Relaxed structures from a DFT study of a regular Hf-O bond near the interface of monoclinic HfO2(001) on amorphous SiO2

They can include metastable forms and reference structures, such as a clean host or a free molecule. Learned potentials proposed many of the starting structures, and made any amorphous part.

A reaction's end (H3Hf50NO178Si39), relaxed in r2SCAN:
271
Lattice="11.4649 0 0 0.1224 11.5557 0 0 0 26.6217" pbc="T T T"
O 0.523 4.071 0.024
O 10.477 1.831 0.075
O 2.873 8.63 0.071
O 7.926 8.854 0.097
O 3.43 11.305 0.062
O 1.159 6.719 0.18
O 6.113 4.149 0.261
O 2.756 2.281 0.476
O 9.649 5.277 0.534
O 0.577 9.299 0.484
O 7.437 0.251 0.591
O 5.452 7.003 0.712
Hf 5.66 11.404 0.669
Hf 3.545 6.771 0.927
Hf 9.982 9.013 0.954
Hf 0.762 2.223 1.198
Hf 7.726 4.49 1.194
Hf 9.104 0.787 1.375
Hf 4.7 3.182 1.357
Hf 2.391 10.088 1.528
Hf 0.125 5.571 1.566
O 1.174 0.304 1.749
O 3.593 4.891 1.726
Hf 6.809 7.984 1.65
O 8.288 2.689 1.769
O 5.832 9.72 1.856
O 10.623 7.349 1.974
O 5.455 1.438 2.331
O 7.732 6.156 2.425
O 10.114 10.685 2.371
O 0.9 3.759 2.519
O 3.273 8.343 2.543
O 10.796 1.738 2.715
O 8.6 8.662 2.686
O 3.842 10.959 2.749
O 6.274 4.014 2.78
O 1.664 6.261 2.807
O 3.524 2.841 3.201
O 10.325 5.11 3.218
O 1.231 9.726 3.248
O 8.122 0.555 3.251
O 5.864 7.569 3.455
Hf 0.32 11.551 3.632
Hf 7.125 2.292 3.655
Hf 2.603 4.606 3.68
Hf 9.48 6.962 3.679
Hf 4.817 9.341 3.722
Hf 3.957 1.046 4.005
Hf 10.845 3.344 4.135
Hf 6.3 5.678 4.137
Hf 1.758 7.923 4.11
Hf 8.652 10.295 4.065
O 1.923 0.775 4.383
O 6.637 10.02 4.421
O 8.839 3.028 4.476
O 4.305 5.367 4.455
O 11.213 7.543 4.537
O 5.851 1.31 5.003
O 10.533 10.538 5.02
O 1.298 3.624 5.08
O 8.204 5.917 5.078
O 3.633 8.238 5.137
O 11.136 1.454 5.315
O 6.583 3.776 5.347
O 8.93 8.382 5.317
O 4.355 10.715 5.321
O 2.054 6.067 5.405
O 3.58 2.039 5.88
O 10.486 4.367 5.94
O 1.344 8.962 5.897
O 8.262 11.296 5.888
O 5.932 6.596 5.995
Hf 1.578 1.723 6.265
Hf 8.463 4.04 6.318
Hf 10.828 8.605 6.309
Hf 6.262 10.951 6.262
Hf 3.915 6.343 6.36
Hf 9.887 0.394 6.689
Hf 5.304 2.748 6.693
Hf 7.676 7.341 6.737
Hf 3.085 9.635 6.726
Hf 0.766 5.041 6.774
O 2.126 11.432 7.021
O 8.966 2.219 7.106
O 4.376 4.536 7.14
O 6.702 9.129 7.072
O 11.31 6.844 7.208
O 6.189 1.033 7.627
O 10.869 10.256 7.624
O 1.644 3.324 7.693
O 8.558 5.649 7.725
O 3.984 7.938 7.753
O 0.084 1.272 7.928
O 7.005 3.59 7.943
O 9.32 8.187 7.948
O 4.758 10.507 7.904
O 2.441 5.892 8.044
O 8.787 0.051 8.486
O 4.263 2.424 8.521
O 1.993 9.281 8.493
O 11.146 4.679 8.591
O 6.613 7.019 8.581
Hf 7.876 1.838 8.852
Hf 5.64 8.793 8.912
Hf 1.068 11.091 8.855
Hf 3.356 4.225 9.004
Hf 10.21 6.507 9.026
Hf 4.665 0.583 9.251
Hf 0.182 2.88 9.328
Hf 9.355 9.773 9.332
Hf 7.091 5.222 9.384
Hf 2.484 7.521 9.462
O 2.676 0.249 9.655
O 7.361 9.488 9.737
O 9.632 2.393 9.839
O 5.103 4.85 9.888
O 0.525 7.038 9.898
O 6.547 0.82 10.224
O 11.231 10.128 10.186
O 2.01 3.199 10.297
O 9.022 5.261 10.321
O 4.43 7.75 10.408
O 0.435 0.987 10.529
O 7.325 3.247 10.494
O 5.097 10.242 10.478
O 9.682 7.947 10.559
O 2.842 5.629 10.675
O 4.282 1.62 11.049
O 2.047 8.831 11.078
O 8.929 10.946 11.114
O 11.232 3.865 11.246
O 6.809 6.177 11.212
Hf 9.236 3.578 11.447
Hf 2.271 1.226 11.512
Hf 7.006 10.491 11.549
Hf 11.481 8.218 11.637
Hf 6.074 2.217 11.746
Hf 4.812 5.988 11.722
Hf 10.724 11.493 11.806
Hf 3.776 9.486 11.86
Hf 1.545 4.631 12.024
O 2.971 11.164 12.351
O 4.963 3.847 12.491
O 7.476 8.834 12.484
O 1.349 6.89 12.586
O 9.597 1.639 12.748
Hf 8.071 7.052 12.667
O 10.946 9.788 12.694
O 7.152 0.699 12.825
O 2.493 2.902 12.839
O 7.582 3.102 13.044
O 10.323 6.923 12.995
O 3.862 7.808 13.024
O 5.417 10.525 13.04
O 0.65 0.673 13.122
O 3.194 5.422 13.306
O 9.233 4.812 13.351
Si 3.948 3.096 13.54
N 6.114 6.277 13.534
O 4.724 1.591 13.6
Si 8.214 1.694 13.592
O 0.395 4.771 13.649
Si 2.619 6.914 13.589
H 8.596 4.345 13.916
H 6.321 5.362 13.93
Si 10.58 5.638 14.012
Si 4.992 0.041 14.211
H 5.794 6.824 14.328
O 1.54 9.851 14.276
Si 0.814 11.335 14.455
O 8.427 7.065 14.656
O 10.759 11.104 15.034
O 3.834 3.506 15.058
O 2.181 7.413 15.079
O 3.913 10.994 15.07
O 8.177 1.686 15.22
O 6.118 0.24 15.349
Si 1.538 8.826 15.546
O 10.461 5.484 15.627
O 1.53 0.45 15.694
O 8.902 9.344 15.933
O 11.448 8.72 15.986
Si 8.387 7.794 16.057
Si 10.379 9.954 16.118
Si 6.868 1.381 16.191
Si 2.889 11.126 16.295
O 5.981 2.742 16.381
Si 4.578 3.576 16.475
O 6.871 7.761 16.589
O 4.779 5.156 16.746
O 2.397 9.615 16.69
Si 10.419 5.943 17.186
O 9.251 7.055 17.233
O 3.437 0.321 17.547
O 3.537 2.968 17.539
O 0.384 6.581 17.579
O 10.518 10.634 17.563
O 7.212 0.802 17.66
O 4.617 7.71 17.698
O 6.343 9.932 17.843
Si 6.111 8.345 17.874
Si 4.312 6.129 17.96
O 10.165 4.779 18.327
O 2.767 5.936 18.302
Si 3.111 1.67 18.391
Si 7.084 11.102 18.685
O 1.545 1.659 18.76
Si 1.354 6.442 18.859
Si 10.166 10.71 19.128
O 5.207 5.63 19.205
O 6.664 7.817 19.315
O 8.544 10.713 19.296
O 1.499 7.857 19.599
O 10.745 0.487 19.704
O 4.047 1.703 19.69
Si 10.831 4.489 19.814
O 0.726 5.364 19.883
O 10.843 9.447 19.893
O 6.028 11.377 19.875
Si 0.475 1.537 19.979
O 11.2 2.954 20.088
Si 6.235 6.477 20.109
O 7.514 5.56 20.396
Si 0.831 9.015 20.482
O 1.886 10.255 20.477
Si 4.91 0.789 20.696
O 9.881 4.903 21.057
O 1.313 1.104 21.32
O 5.949 1.732 21.481
O 5.462 6.815 21.498
O 3.786 0.02 21.613
Si 8.401 5.059 21.648
Si 2.294 11.306 21.658
O 5.246 4.186 21.952
O 0.635 8.532 22.019
O 7.786 3.636 22.194
Si 6.288 3.017 22.375
Si 5.031 5.675 22.563
O 8.334 6.209 22.807
O 3.532 5.804 23.077
O 1.79 10.629 23.066
Si 0.795 9.353 23.404
O 6.048 2.477 23.89
O 5.991 5.781 23.863
O 10.811 9.826 23.921
Si 7.358 6.585 24.063
O 10.097 0.694 24.302
O 1.662 4.709 24.326
O 7.051 8.143 24.288
O 11.23 2.968 24.384
Si 3.184 5.165 24.535
O 8.287 10.363 24.454
O 3.514 1.406 24.555
O 1.344 8.385 24.574
O 10.645 5.466 24.742
Si 9.807 10.748 24.771
Si 4.782 2.417 24.875
O 4.091 3.866 24.897
Si 0.3 4.348 25.041
Si 11.073 1.596 25.176
Si 7.256 9.417 25.286
O 8.084 6.008 25.404
O 1.105 1.038 25.632
O 3.437 6.21 25.683
O 5.93 10.22 25.685
Si 9.66 6.196 25.79
Si 2.737 1.071 25.945
O 10.112 7.71 25.979
Si 1.375 8.201 26.174
O 5.191 1.817 26.344
O 9.966 10.754 26.389

A reaction's end (H3Hf50NO178Si39), relaxed in HSE06:
271
Lattice="11.4649 0 0 0.1224 11.5557 0 0 0 26.6217" pbc="T T T"
O 10.501 1.832 0.106
O 0.532 4.083 0.052
O 2.883 8.646 0.087
O 7.945 8.841 0.102
O 3.458 11.328 0.094
O 1.186 6.738 0.211
O 6.159 4.155 0.309
O 2.785 2.303 0.511
O 9.64 5.297 0.523
O 0.594 9.31 0.51
O 7.461 0.263 0.615
O 5.46 7.027 0.743
Hf 5.693 11.411 0.679
Hf 3.555 6.787 0.943
Hf 10.002 9.019 0.971
Hf 0.787 2.235 1.224
Hf 7.76 4.491 1.25
Hf 9.126 0.795 1.407
Hf 4.729 3.196 1.391
Hf 0.133 5.589 1.586
Hf 2.411 10.101 1.553
Hf 6.823 7.997 1.673
O 1.201 0.319 1.779
O 8.315 2.69 1.815
O 3.625 4.912 1.763
O 5.856 9.737 1.885
O 10.631 7.355 2
O 5.472 1.452 2.357
O 10.13 10.694 2.394
O 0.911 3.778 2.543
O 7.745 6.172 2.458
O 3.286 8.357 2.565
O 10.825 1.748 2.738
O 8.619 8.671 2.713
O 6.306 4.02 2.827
O 1.676 6.27 2.828
O 3.858 10.965 2.785
O 3.545 2.855 3.223
O 10.328 5.119 3.225
O 8.145 0.561 3.28
O 1.252 9.741 3.268
O 5.882 7.58 3.48
Hf 0.221 0.005 3.654
Hf 7.149 2.295 3.691
Hf 2.625 4.62 3.698
Hf 9.496 6.972 3.706
Hf 4.838 9.352 3.746
Hf 3.973 1.057 4.032
Hf 1.773 7.934 4.131
Hf 8.668 10.304 4.095
Hf 10.861 3.357 4.159
Hf 6.317 5.692 4.174
O 1.941 0.794 4.412
O 8.858 3.043 4.508
O 4.325 5.379 4.492
O 6.658 10.03 4.455
O 11.229 7.564 4.559
O 5.864 1.323 5.031
O 10.547 10.561 5.041
O 1.312 3.642 5.102
O 8.217 5.937 5.109
O 3.647 8.254 5.161
O 11.16 1.473 5.333
O 4.382 10.725 5.347
O 6.609 3.785 5.389
O 2.076 6.08 5.422
O 8.957 8.39 5.363
O 3.601 2.056 5.904
O 1.364 8.976 5.914
O 8.282 11.307 5.915
O 10.505 4.385 5.955
O 5.957 6.606 6.038
Hf 1.599 1.743 6.288
Hf 8.485 4.064 6.348
Hf 10.856 8.622 6.335
Hf 6.284 10.966 6.291
Hf 3.936 6.357 6.384
Hf 9.906 0.427 6.704
Hf 5.321 2.762 6.726
Hf 3.108 9.653 6.748
Hf 0.786 5.059 6.79
Hf 7.699 7.356 6.783
O 2.14 11.445 7.038
O 8.977 2.243 7.13
O 6.718 9.133 7.1
O 4.391 4.551 7.174
O 11.318 6.853 7.219
O 10.876 10.282 7.637
O 6.203 1.052 7.651
O 1.655 3.35 7.716
O 8.573 5.667 7.756
O 4.003 7.954 7.777
O 0.106 1.287 7.943
O 4.783 10.517 7.927
O 7.028 3.624 7.996
O 9.359 8.198 8.021
O 2.456 5.911 8.059
O 8.82 0.088 8.503
O 4.285 2.439 8.549
O 2.011 9.293 8.503
O 11.161 4.708 8.609
O 6.656 7.038 8.656
Hf 7.914 1.883 8.898
Hf 5.662 8.807 8.942
Hf 1.088 11.103 8.865
Hf 3.357 4.227 9.017
Hf 10.24 6.509 9.042
Hf 4.697 0.595 9.276
Hf 9.368 9.843 9.337
Hf 0.165 2.894 9.367
Hf 7.091 5.229 9.448
Hf 2.508 7.541 9.474
O 2.7 0.252 9.66
O 7.388 9.539 9.719
O 9.639 2.437 9.867
O 5.115 4.872 9.927
O 0.521 7.124 9.903
O 6.58 0.855 10.241
O 11.242 10.137 10.197
O 2.022 3.191 10.313
O 8.993 5.374 10.371
O 4.438 7.76 10.423
O 0.459 0.99 10.534
O 7.35 3.29 10.541
O 5.137 10.248 10.505
O 2.857 5.617 10.672
O 9.678 7.935 10.715
O 4.308 1.598 11.072
O 2.097 8.863 11.089
O 8.952 10.971 11.117
O 11.241 3.867 11.244
O 6.785 6.15 11.427
Hf 2.306 1.197 11.517
Hf 9.222 3.642 11.578
Hf 7.047 10.471 11.583
Hf 0.109 8.292 11.675
Hf 10.607 0 11.818
Hf 6.113 2.208 11.774
Hf 4.776 5.928 11.763
Hf 3.841 9.466 11.888
Hf 1.551 4.597 12.025
Hf 8.463 7.081 12.322
O 7.5 8.767 12.358
O 3.009 11.138 12.36
O 4.928 3.798 12.482
O 1.406 6.89 12.519
O 10.976 9.862 12.701
O 9.6 1.678 12.792
O 7.179 0.69 12.864
O 2.488 2.855 12.861
O 3.904 7.741 13.02
O 0.672 0.666 13.133
O 7.563 3.098 13.066
O 9.293 4.99 13.079
O 10.486 7.092 13.137
O 5.455 10.479 13.078
O 3.163 5.387 13.303
Si 3.947 3.028 13.542
O 4.729 1.543 13.618
Si 8.211 1.726 13.641
O 0.421 4.787 13.627
Si 2.618 6.891 13.571
Si 10.555 5.611 13.918
N 5.731 5.908 13.898
H 6.461 5.203 13.951
Si 5.014 0.003 14.236
H 6.173 6.766 14.215
O 1.55 9.824 14.265
O 8.19 7.066 14.368
Si 0.817 11.304 14.45
H 5.05 5.667 14.607
O 3.887 3.502 15.043
O 2.185 7.393 15.052
O 3.936 10.949 15.088
O 10.78 11.088 15.066
O 8.166 1.68 15.266
O 6.124 0.22 15.378
O 10.387 5.419 15.526
Si 1.536 8.799 15.53
O 1.548 0.412 15.681
O 8.91 9.255 15.673
Si 8.287 7.751 15.8
O 11.456 8.691 15.966
Si 10.34 9.876 16.053
Si 6.868 1.355 16.23
Si 2.889 11.081 16.292
O 5.957 2.696 16.448
O 6.794 7.824 16.412
Si 4.56 3.526 16.495
O 2.393 9.574 16.678
O 4.742 5.106 16.781
O 9.1 6.981 16.999
Si 10.29 5.893 17.065
O 3.467 2.917 17.496
O 0.214 6.573 17.538
O 10.31 10.457 17.543
O 3.404 0.273 17.56
O 4.594 7.668 17.63
O 7.196 0.751 17.69
Si 6.095 8.291 17.778
Si 4.212 6.118 17.939
O 6.314 9.877 17.869
O 10.037 4.737 18.219
O 2.642 5.979 18.163
Si 3.05 1.633 18.369
O 1.481 1.624 18.71
Si 7.025 11.061 18.712
Si 1.223 6.402 18.778
Si 10.066 10.622 19.115
O 5.01 5.631 19.248
O 6.662 7.678 19.179
O 8.46 10.667 19.368
O 10.687 0.413 19.585
O 1.362 7.769 19.604
O 3.973 1.704 19.674
Si 10.725 4.421 19.688
O 0.648 5.251 19.749
Si 0.383 1.482 19.896
O 10.758 9.397 19.921
O 5.946 11.37 19.869
O 11.07 2.881 19.973
Si 6.156 6.421 20.056
O 7.396 5.448 20.327
Si 0.745 8.948 20.493
O 1.815 10.174 20.461
Si 4.825 0.784 20.681
O 9.8 4.863 20.938
O 1.203 1.042 21.245
O 5.847 1.728 21.484
O 5.463 6.822 21.471
O 3.69 0.005 21.57
Si 8.335 5.011 21.564
Si 2.205 11.265 21.608
O 5.233 4.2 21.984
O 0.579 8.49 22.041
O 7.755 3.594 22.155
Si 6.252 3.001 22.367
Si 5.035 5.703 22.563
O 8.298 6.194 22.692
O 1.727 10.614 23.033
O 3.543 5.827 23.099
Si 0.759 9.334 23.408
O 6.003 5.845 23.848
O 6.053 2.46 23.887
O 10.782 9.809 23.937
Si 7.397 6.613 23.99
O 7.119 8.174 24.249
O 10.143 0.694 24.33
O 11.242 2.978 24.419
O 1.708 4.673 24.357
O 8.289 10.409 24.487
O 3.529 1.429 24.587
Si 3.217 5.171 24.554
O 1.34 8.408 24.595
O 10.71 5.492 24.758
Si 9.816 10.759 24.795
Si 4.806 2.427 24.894
O 4.145 3.887 24.913
Si 0.334 4.352 25.066
Si 11.1 1.606 25.21
O 8.149 6.031 25.303
Si 7.281 9.418 25.291
O 1.135 1.073 25.679
O 3.448 6.211 25.706
O 5.953 10.205 25.71
Si 9.689 6.21 25.776
Si 2.77 1.096 25.983
O 10.148 7.715 26.007
Si 1.385 8.217 26.194
O 5.211 1.833 26.365
O 9.98 10.756 26.41

A reaction's end (H3Hf50NO178Si39), relaxed in HSE06:
271
Lattice="11.4649 0 0 0.1224 11.5557 0 0 0 26.6217" pbc="T T T"
O 0.519 4.069 0.034
O 10.487 1.823 0.086
O 2.873 8.63 0.076
O 7.932 8.848 0.092
O 3.44 11.309 0.074
O 1.171 6.721 0.197
O 6.127 4.138 0.279
O 2.764 2.284 0.487
O 9.641 5.276 0.531
O 0.581 9.295 0.49
O 7.446 0.255 0.594
O 5.45 7.01 0.719
Hf 5.676 11.405 0.664
Hf 3.545 6.773 0.93
Hf 9.988 9.009 0.956
Hf 0.771 2.221 1.205
Hf 7.731 4.483 1.214
Hf 9.109 0.788 1.388
Hf 4.706 3.182 1.371
Hf 2.393 10.088 1.537
Hf 0.122 5.573 1.575
O 3.604 4.896 1.743
Hf 6.808 7.987 1.652
O 1.182 0.305 1.761
O 8.296 2.685 1.787
O 5.834 9.723 1.86
O 10.622 7.345 1.983
O 5.455 1.438 2.338
O 7.728 6.158 2.431
O 10.113 10.684 2.377
O 0.897 3.761 2.526
O 3.269 8.343 2.549
O 10.807 1.735 2.719
O 8.603 8.659 2.684
O 6.285 4.009 2.793
O 1.662 6.255 2.816
O 3.841 10.951 2.765
O 3.525 2.839 3.202
O 10.321 5.107 3.216
O 8.126 0.552 3.255
O 1.233 9.726 3.251
O 5.864 7.568 3.452
Hf 0.323 11.546 3.636
Hf 7.13 2.285 3.663
Hf 2.606 4.604 3.683
Hf 9.479 6.958 3.681
Hf 4.818 9.337 3.725
Hf 3.955 1.043 4.013
Hf 10.845 3.342 4.141
Hf 6.297 5.678 4.145
Hf 1.754 7.92 4.116
Hf 8.651 10.29 4.071
O 1.924 0.775 4.392
O 6.639 10.017 4.429
O 8.842 3.025 4.486
O 4.306 5.362 4.467
O 11.212 7.542 4.544
O 5.847 1.311 5.009
O 10.529 10.541 5.024
O 1.294 3.625 5.085
O 8.198 5.92 5.082
O 3.628 8.241 5.141
O 11.142 1.452 5.318
O 8.934 8.38 5.315
O 4.363 10.71 5.326
O 6.59 3.772 5.353
O 2.06 6.065 5.406
O 3.582 2.041 5.88
O 10.487 4.37 5.937
O 1.345 8.963 5.897
O 8.264 11.296 5.888
O 5.932 6.601 5.994
Hf 1.582 1.725 6.266
Hf 8.467 4.042 6.32
Hf 10.83 8.608 6.308
Hf 6.265 10.953 6.264
Hf 3.918 6.345 6.361
Hf 9.886 0.398 6.694
Hf 5.304 2.752 6.698
Hf 7.676 7.346 6.741
Hf 3.085 9.638 6.729
Hf 0.767 5.044 6.777
O 2.128 11.433 7.027
O 8.966 2.22 7.112
O 4.38 4.538 7.148
O 6.703 9.131 7.079
O 11.313 6.846 7.212
O 6.185 1.036 7.632
O 10.866 10.26 7.626
O 1.642 3.327 7.697
O 8.552 5.655 7.724
O 3.981 7.942 7.755
O 0.09 1.271 7.928
O 7.01 3.589 7.946
O 9.324 8.188 7.941
O 4.763 10.507 7.906
O 2.447 5.89 8.042
O 8.787 0.052 8.484
O 4.265 2.426 8.519
O 1.995 9.284 8.493
O 11.147 4.678 8.582
O 6.614 7.021 8.581
Hf 7.875 1.836 8.851
Hf 5.641 8.792 8.911
Hf 1.07 11.092 8.852
Hf 3.357 4.224 9.002
Hf 10.213 6.505 9.018
Hf 4.663 0.584 9.253
Hf 0.18 2.881 9.328
Hf 9.353 9.772 9.334
Hf 7.088 5.223 9.387
Hf 2.478 7.52 9.462
O 2.675 0.257 9.656
O 7.359 9.491 9.741
O 9.632 2.393 9.839
O 5.103 4.852 9.893
O 0.528 7.029 9.903
O 6.54 0.826 10.229
O 11.227 10.142 10.183
O 2.005 3.207 10.3
O 9.017 5.258 10.309
O 4.423 7.756 10.406
O 0.441 0.993 10.533
O 7.329 3.245 10.492
O 9.7 7.955 10.538
O 5.099 10.242 10.479
O 2.845 5.63 10.672
O 4.281 1.629 11.044
O 2.042 8.824 11.074
O 8.928 10.941 11.114
O 11.229 3.867 11.233
O 6.807 6.171 11.222
Hf 9.236 3.58 11.437
Hf 2.277 1.231 11.508
Hf 7.006 10.492 11.549
Hf 11.479 8.219 11.633
Hf 6.07 2.224 11.747
Hf 4.804 5.989 11.714
Hf 10.725 11.493 11.804
Hf 3.769 9.489 11.854
Hf 1.537 4.636 12.019
O 2.959 11.162 12.339
O 4.962 3.855 12.493
O 7.465 8.833 12.488
O 1.338 6.882 12.584
O 9.588 1.636 12.747
Hf 8.042 7.05 12.693
O 10.954 9.791 12.688
O 7.143 0.704 12.823
O 2.492 2.908 12.84
O 7.584 3.1 13.04
O 10.304 6.93 13.007
O 3.845 7.806 13.012
O 5.408 10.533 13.039
O 0.636 0.661 13.135
O 9.213 4.819 13.335
O 3.183 5.42 13.298
Si 3.945 3.109 13.538
N 6.085 6.3 13.538
O 4.725 1.605 13.588
Si 8.208 1.694 13.59
O 0.37 4.771 13.631
Si 2.61 6.911 13.581
H 8.579 4.335 13.885
H 6.277 5.399 13.964
Si 10.56 5.634 14.005
Si 4.988 0.057 14.202
H 5.753 6.872 14.307
O 1.536 9.844 14.282
Si 0.794 11.316 14.461
O 8.404 7.032 14.676
O 10.747 11.071 15.047
O 3.85 3.514 15.057
O 2.184 7.41 15.07
O 3.897 11.041 15.059
O 8.167 1.689 15.216
O 6.11 0.25 15.342
Si 1.554 8.822 15.549
O 10.449 5.454 15.618
O 1.499 0.429 15.706
O 8.923 9.293 15.948
O 11.477 8.713 16.018
Si 8.387 7.757 16.078
Si 10.387 9.925 16.139
Si 6.864 1.382 16.19
Si 2.878 11.13 16.288
O 5.978 2.739 16.395
Si 4.576 3.571 16.482
O 6.876 7.753 16.616
O 2.43 9.607 16.675
O 4.772 5.146 16.769
Si 10.413 5.892 17.181
O 9.244 6.999 17.242
O 3.409 0.318 17.549
O 3.528 2.955 17.53
O 0.374 6.53 17.573
O 10.503 10.61 17.58
O 7.209 0.791 17.652
O 4.619 7.701 17.708
Si 6.108 8.338 17.892
O 6.341 9.923 17.863
Si 4.303 6.125 17.974
O 10.165 4.725 18.317
O 2.759 5.941 18.313
Si 3.096 1.667 18.391
Si 7.08 11.103 18.689
O 1.534 1.668 18.768
Si 1.334 6.417 18.86
Si 10.154 10.703 19.141
O 5.189 5.629 19.222
O 6.653 7.811 19.332
O 8.535 10.721 19.308
O 1.445 7.831 19.602
O 10.74 0.479 19.7
O 4.032 1.696 19.687
Si 10.821 4.459 19.811
O 0.715 5.332 19.879
O 10.821 9.447 19.921
O 6.027 11.391 19.874
Si 0.469 1.523 19.985
O 11.191 2.933 20.115
Si 6.221 6.471 20.12
O 7.494 5.547 20.395
Si 0.806 8.993 20.495
O 1.876 10.218 20.481
Si 4.896 0.786 20.693
O 9.862 4.889 21.038
O 1.308 1.071 21.315
O 5.919 1.733 21.489
O 5.452 6.814 21.507
Si 8.388 5.045 21.638
O 3.9 11.554 21.596
Si 2.29 11.275 21.651
O 5.246 4.19 21.971
O 0.621 8.513 22.031
O 7.777 3.624 22.188
Si 6.28 3.012 22.38
Si 5.029 5.678 22.575
O 8.329 6.199 22.789
O 3.531 5.801 23.089
O 1.794 10.604 23.061
Si 0.794 9.339 23.409
O 6.047 2.471 23.894
O 5.994 5.801 23.865
O 10.817 9.825 23.925
Si 7.368 6.593 24.048
O 10.116 0.69 24.313
O 1.668 4.694 24.338
O 7.071 8.152 24.274
O 11.232 2.964 24.398
Si 3.186 5.159 24.544
O 8.297 10.367 24.455
O 3.518 1.407 24.567
O 1.342 8.382 24.585
O 10.657 5.463 24.75
Si 9.816 10.746 24.776
Si 4.786 2.416 24.882
O 4.099 3.864 24.9
Si 0.304 4.343 25.052
Si 11.084 1.594 25.19
Si 7.269 9.416 25.282
O 8.1 6.018 25.381
O 1.117 1.051 25.652
O 3.433 6.198 25.692
O 5.946 10.217 25.685
Si 9.665 6.192 25.789
Si 2.751 1.076 25.961
O 10.125 7.699 25.993
Si 1.377 8.199 26.183
O 5.188 1.817 26.35
O 9.97 10.746 26.392
